Relaxed crystal structures

ZrNb(PO4)3 (R3c), relaxed in HSE06:
{"group": "R3c", "cell": {"a": 8.779, "c": 22.58}, "sites": [["Zr", "6a", 0, 0, -0.0011], ["Nb", "6a", 0, 0, 0.2154], ["P", "18b", 0.0584, 0.3804, 0.2752], ["O", "18b", 0.0226, 0.1965, 0.5544], ["O", "18b", 0.0464, 0.2001, 0.2644], ["O", "18b", 0.1412, 0.4581, 0.6195], ["O", "18b", 0.177, 0.466, 0.3298]]}

Sr6ZrO8 (Fm-3m), relaxed in HSE06:
{"group": "Fm-3m", "cell": {"a": 10.128}, "sites": [["Sr", "24d", 0, 0.25, 0.25], ["Zr", "4a", 0, 0, 0], ["O", "8c", 0.25, 0.25, 0.25], ["O", "24e", 0.2106, 0, 0]]}

CaZr(SO4)3 (R3c), relaxed in HSE06:
{"group": "R3c", "cell": {"a": 9.017, "c": 23.411}, "sites": [["Ca", "6a", 0, 0, -0.0051], ["Zr", "6a", 0, 0, 0.2081], ["S", "18b", 0.0675, 0.3719, 0.2728], ["O", "18b", 0.0223, 0.2058, 0.5573], ["O", "18b", 0.0723, 0.2113, 0.2599], ["O", "18b", 0.097, 0.4372, 0.6226], ["O", "18b", 0.1877, 0.4536, 0.3222]]}
